Relaxed surfaces of Pr2PtZn (Fm-3m)

Miller indices refer to the conventional cell with roughly a = 7.3 Å. A slab's termination, or an adsorbate's site, needn't be the most stable one. Unless it was free, the lattice is the bulk crystal's, which may come from another functional.

A (110) slab with CO added as an adsorbate (1 C, 1 O, 6 Pr, 3 Pt and 3 Zn atoms), relaxed in RPBE with the first 8 atoms held:
14
Lattice="5.2539 0 0 0 7.4301 0 0 0 20.8139" pbc="T T F"
Zn 0 3.715 6.319
Pr 2.627 1.836 6.559
Pr 2.627 5.594 6.559
Pt 0 0 6.951
Zn 2.627 0 9.157
Pr 0 1.858 9.157
Pt 2.627 3.715 9.157
Pr 0 5.573 9.157
Pt 4.971 7.39 11.484
Zn 5.18 3.704 11.806
Pr 2.533 5.555 11.829
Pr 2.659 1.77 11.977
C 1.128 7.317 12.984
O 1.233 0.803 13.833

A (110) slab with CO added as an adsorbate (1 C, 1 O, 6 Pr, 3 Pt and 3 Zn atoms), relaxed in RPBE with the first 8 atoms held:
14
Lattice="5.2539 0 0 0 7.4301 0 0 0 20.8139" pbc="T T F"
Zn 0 3.715 6.319
Pr 2.627 1.836 6.559
Pr 2.627 5.594 6.559
Pt 0 0 6.951
Zn 2.627 0 9.157
Pr 0 1.858 9.157
Pt 2.627 3.715 9.157
Pr 0 5.573 9.157
Pt 0.007 7.428 11.359
Pr 2.631 2.017 11.868
Zn 0.006 3.807 11.898
Pr 2.631 5.734 12.013
C 2.631 3.681 13.719
O 2.631 4.686 14.396

A (110) slab (6 Pr, 3 Pt and 3 Zn atoms), relaxed in RPBE with the first 8 atoms held:
12
Lattice="5.2539 0 0 0 7.4301 0 0 0 20.8139" pbc="T T F"
Zn 0 3.715 6.319
Pr 2.627 1.836 6.559
Pr 2.627 5.594 6.559
Pt 0 0 6.951
Zn 2.627 0 9.157
Pr 0 1.858 9.157
Pt 2.627 3.715 9.157
Pr 0 5.573 9.157
Pt 5.243 0 11.368
Pr 2.623 1.837 11.761
Pr 2.623 5.591 11.76
Zn 5.249 3.714 12.016
